Relaxed surfaces of Ti3C2N (Immm)

Miller indices refer to the conventional cell with roughly a = 3.0 Å, b = 4.3 Å, c = 9.1 Å. A slab's termination, or an adsorbate's site, needn't be the most stable one. Unless it was free, the lattice is the bulk crystal's, which may come from another functional.

A (010) slab with CO added as an adsorbate (C17N8OTi24), relaxed in RPBE with the first 24 atoms held:
50
Lattice="6.1213 0 0 0 9.192 0 0 0 21.1893" pbc="T T F"
C 1.53 1.546 6.057
C 4.591 1.546 6.057
N 1.53 4.596 6.094
N 4.591 4.596 6.094
C 1.53 7.646 6.057
C 4.591 7.646 6.057
Ti 0 0 6.207
Ti 3.061 0 6.207
Ti 0 3.069 6.2
Ti 3.061 3.069 6.2
Ti 0 6.123 6.2
Ti 3.061 6.123 6.2
N 0 0 8.228
N 3.061 0 8.228
Ti 1.53 1.544 8.281
Ti 4.591 1.544 8.281
C 0 3.061 8.25
C 3.061 3.061 8.25
Ti 1.53 4.596 8.295
Ti 4.591 4.596 8.295
C 0 6.131 8.25
C 3.061 6.131 8.25
Ti 1.53 7.648 8.281
Ti 4.591 7.648 8.281
C 1.535 1.539 10.444
C 4.586 1.539 10.444
Ti 0 3.048 10.414
Ti 3.061 3.046 10.366
Ti 3.061 6.147 10.402
Ti 0 6.154 10.384
C 1.534 7.655 10.433
C 4.588 7.655 10.433
Ti 0 9.183 10.359
Ti 3.061 9.188 10.386
N 1.535 4.596 10.471
N 4.586 4.596 10.471
Ti 1.456 1.446 12.474
Ti 4.665 1.446 12.474
Ti 1.474 4.667 12.471
Ti 4.647 4.667 12.471
Ti 1.55 7.662 12.48
Ti 4.571 7.662 12.48
N 0 0.021 12.616
C 0 3.037 12.619
C 0 6.133 12.639
C 3.06 6.149 12.624
N 3.06 9.174 12.598
C 3.06 3.036 12.967
C 3.059 2.993 14.289
O 3.058 2.948 15.478
